Relaxed structures: Cmce P(010) on P-1 Ca2V2O7(001)

6 cells of P(010) on 2 of Ca2V2O7(001), with [001] along [1-10]; the film is strained by +4.0% and −0.8% in the plane and −0.7% along its normal. The learned potential PET-MAD placed the film on the substrate, for up to three pairs of terminations. DFT then relaxed up to 6 Å on each side of the interface, with the rest of the substrate held and the rest of the film rigid, and the same atoms of each slab alone.

The interface (Ca24O84P120V24), relaxed in r2SCAN+rVV10:
252
Lattice="-5.8107 6.8643 0 -7.4866 -6.8643 0 0 0 57.6" pbc="T T F"
O -9.728 1.613 7.103
O -3.079 1.612 7.103
O -6.967 -5.046 7.631
O -6.13 1.818 7.631
O -9.128 -2.9 7.713
O -8.29 3.964 7.713
Ca -9.603 -0.601 7.941
O -7.346 -0.619 7.88
Ca -2.954 -0.601 7.941
O -0.697 -0.619 7.88
Ca -6.82 -2.84 8.282
V -9.213 2.631 8.298
V -2.564 2.631 8.298
Ca -5.982 4.024 8.282
V -7.412 -6.197 8.685
V -6.574 0.667 8.685
O -11.643 -0.338 8.915
O -4.994 -0.338 8.915
O -4.764 -3.603 9.139
O -3.926 3.261 9.139
O -8.23 1.524 9.313
O -1.582 1.524 9.313
O -9.583 -1.09 10.206
O -2.934 -1.09 10.206
O -6.997 -5.925 10.546
O -7.34 -2.836 10.486
O -6.159 0.939 10.546
O -6.502 4.028 10.486
V -11.323 -0.07 10.742
V -4.674 -0.07 10.742
V -8.626 -2.046 11.272
V -7.788 4.818 11.272
Ca -5.306 -3.579 11.434
Ca -4.468 3.286 11.434
O -10.358 1.102 11.452
O -3.709 1.102 11.452
O -11.794 -1.241 11.812
O -5.146 -1.241 11.812
Ca -8.092 1.322 11.81
Ca -1.443 1.322 11.81
O -9.59 -3.248 12.048
O -8.752 3.616 12.048
O -7.99 -1.013 12.439
O -1.341 -1.013 12.439
O -7.129 -5.415 13.409
O -6.291 1.449 13.409
O -5.547 -3.184 13.808
O -4.709 3.68 13.808
Ca -6.183 -0.895 13.994
O -9.168 1.684 13.995
O -2.519 1.684 13.995
Ca -5.345 5.969 13.994
Ca -9.798 -2.861 14.409
Ca -3.149 -2.861 14.409
O -10.576 -0.692 14.408
O -3.928 -0.692 14.408
V -6.504 -4.388 14.604
V -5.667 2.476 14.604
V -9.658 0.539 15.093
V -3.009 0.539 15.093
O -8.121 -0.496 15.244
O -1.473 -0.496 15.244
O -7.788 -3.621 15.421
O -6.95 3.243 15.421
O -11.319 1.535 15.678
O -4.67 1.535 15.678
O -6.04 -1.208 16.451
O -5.202 5.656 16.451
O -10.409 -2.916 16.707
O -3.76 -2.916 16.707
O -9.238 0.822 16.885
O -2.589 0.822 16.885
V -7.702 -0.212 17.036
V -1.053 -0.212 17.036
V -5.044 -2.149 17.524
V -4.206 4.715 17.524
O -7.621 -5.845 17.721
Ca -8.399 -3.676 17.72
O -6.783 1.019 17.721
Ca -7.561 3.188 17.72
O -8.191 -1.357 18.134
O -1.543 -1.357 18.134
Ca -11.176 1.222 18.135
Ca -4.528 1.222 18.135
O -6.001 -3.353 18.32
O -5.163 3.511 18.32
O -11.068 -1.122 18.719
O -4.42 -1.122 18.719
O -9.37 1.34 19.69
O -2.721 1.34 19.69
O -8.617 -3.291 20.081
O -7.775 3.57 20.077
O -6.426 -5.277 20.309
Ca -9.269 -0.993 20.279
Ca -2.635 -0.999 20.296
O -5.584 1.589 20.312
Ca -6.226 -2.927 20.663
O -7.004 -0.751 20.675
Ca -5.37 3.95 20.652
O -6.189 6.108 20.663
V -8.733 2.371 20.865
V -2.089 2.369 20.866
V -12.726 0.424 21.38
V -6.069 0.44 21.395
O -11.241 -0.623 21.539
O -4.21 -3.702 21.648
O -4.577 -0.595 21.577
O -3.38 3.141 21.659
O -8.62 -5.443 21.956
O -7.775 1.425 21.958
O -9.158 -1.267 22.674
O -2.505 -1.245 22.728
O -6.801 -2.967 22.929
O -5.966 3.884 22.894
O -12.343 0.691 23.197
O -5.678 0.733 23.225
V -10.779 -0.344 23.355
V -4.136 -0.331 23.402
V -8.171 -2.3 23.715
V -7.297 4.57 23.723
Ca -4.762 -3.713 23.866
Ca -3.954 3.121 23.873
O -9.941 0.93 24.115
O -3.29 0.907 24.212
Ca -7.692 1.011 24.296
Ca -1.033 1.014 24.285
O -9.098 -3.587 24.378
O -11.202 -1.496 24.425
O -8.233 3.291 24.396
O -4.607 -1.485 24.451
O -7.662 -1.248 24.9
O -6.69 5.601 24.884
P -9.14 -2.499 27.346
P -6.906 -2.423 27.315
P -12.002 0.897 27.311
P -4.11 2.053 27.323
P -6.577 -0.19 27.359
P -4.352 -0.176 27.373
P -9.769 0.976 27.37
P -1.891 2.126 27.374
P -9.545 3.211 27.367
P -7.321 3.316 27.378
P -4.843 5.539 27.381
P -7.074 5.548 27.475
P -6.683 -5.28 29.406
P -6.446 -3.046 29.43
P -4.609 2.717 29.425
P -4.221 -3 29.467
P -9.581 -1.898 29.47
P -3.929 -0.773 29.507
P -9.309 0.335 29.474
P -7.08 0.41 29.465
P -1.417 1.503 29.485
P -6.834 2.649 29.467
P -4.329 4.945 29.484
P -1.695 -0.736 29.596
P -8.154 -3.574 32.7
P -7.876 -1.344 32.703
P -5.659 -1.285 32.7
P -11.059 -0.141 32.7
P -5.381 0.944 32.703
P -3.163 1.003 32.7
P -10.782 2.088 32.703
P -8.564 2.147 32.7
P -2.885 3.232 32.703
P -8.286 4.376 32.703
P -6.068 4.435 32.7
P -5.79 6.664 32.703
P -7.671 -4.205 34.8
P -5.453 -4.146 34.803
P -5.175 -1.917 34.8
P -2.957 -1.858 34.803
P -10.576 -0.773 34.8
P -8.358 -0.714 34.803
P -2.68 0.371 34.8
P -0.462 0.43 34.803
P -8.081 1.515 34.8
P -5.863 1.574 34.803
P -5.585 3.803 34.8
P -3.367 3.862 34.803
P -9.124 -2.488 37.993
P -6.906 -2.429 37.99
P -6.628 -0.2 37.993
P -4.411 -0.141 37.99
P -12.029 0.944 37.993
P -9.812 1.003 37.99
P -4.133 2.088 37.993
P -1.915 2.147 37.99
P -9.534 3.232 37.993
P -7.316 3.291 37.99
P -7.038 5.52 37.993
P -4.821 5.579 37.99
P -6.701 -5.291 40.094
P -6.423 -3.061 40.091
P -4.205 -3.002 40.094
P -9.606 -1.858 40.094
P -3.927 -0.773 40.091
P -1.71 -0.714 40.094
P -9.328 0.371 40.091
P -7.111 0.43 40.094
P -1.432 1.515 40.091
P -6.833 2.659 40.091
P -4.615 2.718 40.094
P -4.337 4.947 40.091
P -8.154 -3.574 43.281
P -7.876 -1.344 43.283
P -5.659 -1.285 43.281
P -11.059 -0.141 43.281
P -5.381 0.944 43.283
P -3.163 1.003 43.281
P -10.782 2.088 43.283
P -8.564 2.147 43.281
P -2.885 3.232 43.283
P -8.286 4.376 43.283
P -6.068 4.435 43.281
P -5.79 6.664 43.283
P -7.671 -4.205 45.381
P -5.453 -4.146 45.384
P -5.175 -1.917 45.381
P -2.957 -1.858 45.384
P -10.576 -0.773 45.381
P -8.358 -0.714 45.384
P -2.68 0.371 45.381
P -0.462 0.43 45.384
P -8.081 1.515 45.381
P -5.863 1.574 45.384
P -5.585 3.803 45.381
P -3.367 3.862 45.384
P -9.161 -2.459 48.567
P -6.945 -2.394 48.557
P -6.666 -0.171 48.567
P -4.45 -0.106 48.557
P -12.066 0.973 48.567
P -9.851 1.038 48.557
P -4.17 2.117 48.567
P -1.954 2.182 48.557
P -9.571 3.262 48.567
P -7.355 3.326 48.557
P -7.075 5.55 48.567
P -4.86 5.614 48.557
P -6.743 -5.254 50.648
P -6.462 -3.038 50.636
P -4.248 -2.966 50.648
P -9.648 -1.822 50.648
P -3.966 -0.749 50.636
P -1.752 -0.678 50.648
P -9.367 0.395 50.636
P -7.153 0.466 50.648
P -1.471 1.539 50.636
P -6.872 2.683 50.636
P -4.657 2.754 50.648
P -4.376 4.971 50.636

The strained slab of Cmce P(010) alone (P120), relaxed in r2SCAN+rVV10:
120
Lattice="-5.8107 6.8643 0 -7.4866 -6.8643 0 0 0 38.4" pbc="T T F"
P -9.164 -2.466 7.559
P -6.94 -2.402 7.557
P -6.668 -0.176 7.559
P -4.444 -0.115 7.556
P -12.07 0.969 7.558
P -9.844 1.029 7.557
P -4.174 2.111 7.558
P -1.949 2.173 7.556
P -9.572 3.256 7.559
P -7.347 3.318 7.557
P -7.078 5.545 7.559
P -4.853 5.606 7.556
P -6.733 -5.265 9.666
P -6.465 -3.033 9.663
P -4.237 -2.978 9.666
P -9.638 -1.835 9.666
P -3.969 -0.746 9.662
P -1.741 -0.69 9.666
P -9.37 0.397 9.663
P -7.142 0.453 9.666
P -1.474 1.543 9.662
P -6.874 2.686 9.663
P -4.646 2.742 9.665
P -4.379 4.974 9.663
P -8.141 -3.592 12.857
P -7.863 -1.362 12.86
P -5.646 -1.303 12.857
P -11.047 -0.159 12.857
P -5.368 0.926 12.86
P -3.15 0.985 12.857
P -10.769 2.07 12.86
P -8.551 2.129 12.857
P -2.873 3.214 12.86
P -8.273 4.358 12.86
P -6.056 4.417 12.857
P -5.778 6.646 12.86
P -7.658 -4.223 14.957
P -5.44 -4.165 14.96
P -5.162 -1.935 14.957
P -2.945 -1.876 14.96
P -10.563 -0.791 14.957
P -8.346 -0.732 14.96
P -2.667 0.353 14.957
P -0.449 0.412 14.96
P -8.068 1.497 14.957
P -5.85 1.556 14.96
P -5.572 3.785 14.957
P -3.355 3.844 14.96
P -6.894 -2.447 18.147
P -4.398 -0.159 18.147
P -9.799 0.985 18.147
P -1.903 2.129 18.147
P -7.303 3.273 18.147
P -4.808 5.561 18.147
P -9.111 -2.506 18.15
P -6.616 -0.218 18.15
P -12.017 0.926 18.15
P -4.12 2.07 18.15
P -9.521 3.214 18.15
P -7.026 5.502 18.15
P -6.41 -3.079 20.248
P -3.915 -0.791 20.248
P -9.316 0.353 20.248
P -1.419 1.497 20.248
P -6.82 2.641 20.248
P -4.325 4.929 20.248
P -6.688 -5.309 20.251
P -4.193 -3.02 20.251
P -9.594 -1.876 20.251
P -1.697 -0.732 20.251
P -7.098 0.412 20.251
P -4.602 2.7 20.251
P -8.141 -3.592 23.438
P -7.863 -1.362 23.44
P -5.646 -1.303 23.438
P -11.047 -0.159 23.438
P -5.368 0.926 23.44
P -3.15 0.985 23.438
P -10.769 2.07 23.44
P -8.551 2.129 23.438
P -2.873 3.214 23.44
P -8.273 4.358 23.44
P -6.056 4.417 23.438
P -5.778 6.646 23.44
P -7.658 -4.223 25.538
P -5.44 -4.165 25.541
P -5.162 -1.935 25.538
P -2.945 -1.876 25.541
P -10.563 -0.791 25.538
P -8.346 -0.732 25.541
P -2.667 0.353 25.538
P -0.449 0.412 25.541
P -8.068 1.497 25.538
P -5.85 1.556 25.541
P -5.572 3.785 25.538
P -3.355 3.844 25.541
P -9.148 -2.477 28.724
P -6.933 -2.412 28.714
P -6.653 -0.189 28.724
P -4.437 -0.124 28.714
P -12.054 0.955 28.724
P -9.838 1.02 28.714
P -4.157 2.099 28.724
P -1.942 2.164 28.714
P -9.558 3.244 28.724
P -7.342 3.308 28.714
P -7.063 5.532 28.724
P -4.847 5.596 28.714
P -6.73 -5.272 30.805
P -6.449 -3.055 30.794
P -4.235 -2.984 30.805
P -9.636 -1.84 30.805
P -3.953 -0.767 30.794
P -1.739 -0.696 30.805
P -9.354 0.377 30.794
P -7.14 0.448 30.805
P -1.458 1.521 30.794
P -6.859 2.665 30.794
P -4.645 2.736 30.805
P -4.363 4.953 30.794

The interface (Ca24O84P120V24), relaxed in r2SCAN+rVV10:
252
Lattice="-5.8107 6.8643 0 -7.4866 -6.8643 0 0 0 60.48" pbc="T T F"
O -11.96 0.09 7.81
O -5.311 0.09 7.81
O -9.556 -1.366 8.492
O -2.907 -1.366 8.492
V -10.926 -0.208 8.996
V -4.278 -0.208 8.996
O -7.473 -3.318 9.251
O -6.635 3.547 9.251
O -10.235 1.297 9.559
O -3.586 1.297 9.559
V -8.599 -2.151 9.728
V -7.761 4.713 9.728
Ca -5.304 -3.464 9.989
Ca -4.466 3.4 9.989
O -11.756 -1.103 10.196
O -5.108 -1.103 10.196
Ca -8.079 1.491 10.304
Ca -1.43 1.491 10.304
O -9.685 -3.141 10.63
O -8.847 3.724 10.63
O -7.944 -0.941 10.72
O -1.296 -0.941 10.72
O -7.07 -5.336 11.778
O -6.232 1.528 11.778
O -5.54 -3.123 12.302
Ca -6.15 -0.823 12.294
O -4.702 3.742 12.302
Ca -5.312 6.041 12.294
O -9.16 1.696 12.401
O -2.511 1.696 12.401
O -10.566 -0.656 12.834
O -3.917 -0.656 12.834
Ca -9.816 -2.834 12.91
Ca -3.167 -2.834 12.91
V -6.488 -4.357 13.039
V -5.65 2.507 13.039
V -9.634 0.553 13.502
V -2.985 0.553 13.502
O -8.104 -0.47 13.646
O -1.455 -0.47 13.646
O -7.788 -3.621 13.841
O -6.95 3.243 13.841
O -11.319 1.535 14.097
O -4.67 1.535 14.097
O -6.04 -1.208 14.87
O -5.202 5.656 14.87
O -10.409 -2.916 15.127
O -3.76 -2.916 15.127
O -9.238 0.822 15.304
O -2.589 0.822 15.304
V -7.702 -0.212 15.455
V -1.053 -0.212 15.455
V -5.044 -2.149 15.944
V -4.206 4.715 15.944
O -7.621 -5.845 16.141
Ca -8.399 -3.676 16.14
O -6.783 1.019 16.141
Ca -7.561 3.188 16.14
O -8.191 -1.357 16.553
O -1.543 -1.357 16.553
Ca -11.176 1.222 16.555
Ca -4.528 1.222 16.555
O -6.001 -3.353 16.74
O -5.163 3.511 16.74
O -11.068 -1.122 17.139
O -4.42 -1.122 17.139
O -9.37 1.34 18.109
O -2.721 1.34 18.109
O -8.626 -3.293 18.508
O -7.788 3.571 18.508
O -6.436 -5.29 18.695
Ca -9.262 -1.004 18.694
Ca -2.613 -1.004 18.694
O -5.598 1.575 18.695
Ca -6.228 -2.97 19.109
O -7.006 -0.801 19.108
Ca -5.39 3.894 19.109
O -6.168 6.063 19.108
V -8.745 2.367 19.305
V -2.096 2.367 19.305
V -12.736 0.43 19.793
V -6.087 0.43 19.793
O -11.2 -0.605 19.944
O -4.551 -0.605 19.944
O -4.218 -3.73 20.121
O -3.38 3.134 20.121
O -8.587 -5.439 20.378
O -7.749 1.426 20.378
O -9.119 -1.317 21.151
O -2.47 -1.317 21.151
O -6.838 -2.986 21.4
O -5.996 3.881 21.399
O -12.354 0.685 21.599
O -5.684 0.713 21.589
V -10.812 -0.327 21.734
V -4.157 -0.322 21.741
V -8.142 -2.272 22.217
V -7.299 4.597 22.214
O -9.886 0.913 22.346
Ca -4.824 -3.78 22.356
O -3.223 0.902 22.384
Ca -3.986 3.064 22.356
O -11.278 -1.464 22.85
Ca -7.639 1.061 22.839
O -4.644 -1.445 22.853
Ca -0.989 1.057 22.903
O -8.258 3.362 22.937
O -9.088 -3.513 22.955
O -7.575 -1.287 23.484
O -6.731 5.578 23.487
O -6.653 -5.718 24.534
O -5.862 1.184 24.469
O -5.03 -3.442 24.637
O -4.168 3.4 24.652
O -8.79 1.36 24.814
O -2.11 1.354 24.926
Ca -4.908 5.637 24.947
Ca -5.812 -1.191 25.012
Ca -8.544 3.691 25.246
Ca -9.337 -3.185 25.268
V -5.221 2.345 25.524
V -5.997 -4.534 25.559
O -10.199 -1.055 25.557
O -3.588 -1.063 25.564
O -7.2 -3.501 26.12
V -9.372 0.379 26.054
V -2.833 0.391 26.121
O -6.403 3.415 26.061
O -4.211 1.513 26.719
O -10.689 1.565 26.716
O -8.028 -0.101 26.851
O -1.641 -0.026 27.135
P -5.414 -3.733 29.602
P -10.81 -2.584 29.625
P -8.589 -2.492 29.622
P -2.933 -1.434 29.621
P -6.124 -0.215 29.611
P -5.809 2.007 29.611
P -9 3.202 29.603
P -6.512 5.518 29.598
P -7.896 -5.978 29.657
P -8.352 -0.262 29.705
P -11.486 0.899 29.663
P -3.577 2.054 29.663
P -8.103 -3.144 31.723
P -5.88 -3.084 31.706
P -11.311 -1.932 31.724
P -5.624 -0.853 31.708
P -3.398 -0.81 31.732
P -8.521 2.572 31.716
P -6.299 2.645 31.711
P -6.049 4.881 31.705
P -8.369 -5.378 31.767
P -11.022 0.295 31.774
P -8.788 0.339 31.817
P -3.116 1.423 31.764
P -6.647 -4.867 34.962
P -9.831 -3.664 34.96
P -4.152 -2.579 34.962
P -9.553 -1.435 34.962
P -7.335 -1.376 34.96
P -1.656 -0.29 34.962
P -12.736 -0.232 34.96
P -7.057 0.854 34.962
P -4.84 0.912 34.96
P -10.24 2.056 34.96
P -4.562 3.142 34.962
P -7.745 4.344 34.96
P -9.347 -4.296 37.06
P -7.13 -4.237 37.063
P -6.852 -2.008 37.06
P -4.634 -1.949 37.063
P -12.253 -0.864 37.06
P -10.035 -0.805 37.063
P -4.356 0.281 37.06
P -2.139 0.339 37.063
P -9.757 1.425 37.06
P -7.539 1.483 37.063
P -7.262 3.713 37.06
P -5.044 3.771 37.063
P -7.895 -6.011 40.253
P -5.4 -3.723 40.253
P -10.8 -2.579 40.253
P -8.583 -2.52 40.25
P -2.904 -1.435 40.253
P -8.305 -0.29 40.253
P -6.087 -0.232 40.25
P -11.488 0.912 40.25
P -5.809 1.998 40.253
P -3.592 2.056 40.25
P -8.993 3.2 40.25
P -6.497 5.489 40.25
P -8.377 -5.381 42.353
P -8.1 -3.152 42.351
P -5.882 -3.093 42.353
P -11.283 -1.949 42.353
P -5.604 -0.864 42.351
P -3.386 -0.805 42.353
P -11.005 0.281 42.351
P -8.787 0.339 42.353
P -3.108 1.425 42.351
P -8.509 2.569 42.351
P -6.292 2.627 42.353
P -6.014 4.857 42.351
P -6.647 -4.867 45.543
P -9.831 -3.664 45.54
P -4.152 -2.579 45.543
P -9.553 -1.435 45.543
P -7.335 -1.376 45.54
P -1.656 -0.29 45.543
P -12.736 -0.232 45.54
P -7.057 0.854 45.543
P -4.84 0.912 45.54
P -10.24 2.056 45.54
P -4.562 3.142 45.543
P -7.745 4.344 45.54
P -9.347 -4.296 47.641
P -7.13 -4.237 47.644
P -6.852 -2.008 47.641
P -4.634 -1.949 47.644
P -12.253 -0.864 47.641
P -10.035 -0.805 47.644
P -4.356 0.281 47.641
P -2.139 0.339 47.644
P -9.757 1.425 47.641
P -7.539 1.483 47.644
P -7.262 3.713 47.641
P -5.044 3.771 47.644
P -7.932 -5.981 50.827
P -5.437 -3.693 50.827
P -10.838 -2.549 50.827
P -8.622 -2.485 50.817
P -2.941 -1.405 50.827
P -8.342 -0.261 50.827
P -6.126 -0.196 50.817
P -11.527 0.948 50.817
P -5.847 2.027 50.827
P -3.631 2.092 50.817
P -9.032 3.236 50.817
P -6.536 5.524 50.817
P -8.42 -5.345 52.908
P -8.138 -3.128 52.896
P -5.924 -3.057 52.908
P -11.325 -1.913 52.908
P -5.643 -0.84 52.896
P -3.429 -0.769 52.908
P -11.044 0.304 52.896
P -8.829 0.375 52.908
P -3.147 1.448 52.896
P -8.548 2.592 52.896
P -6.334 2.664 52.908
P -6.053 4.881 52.896
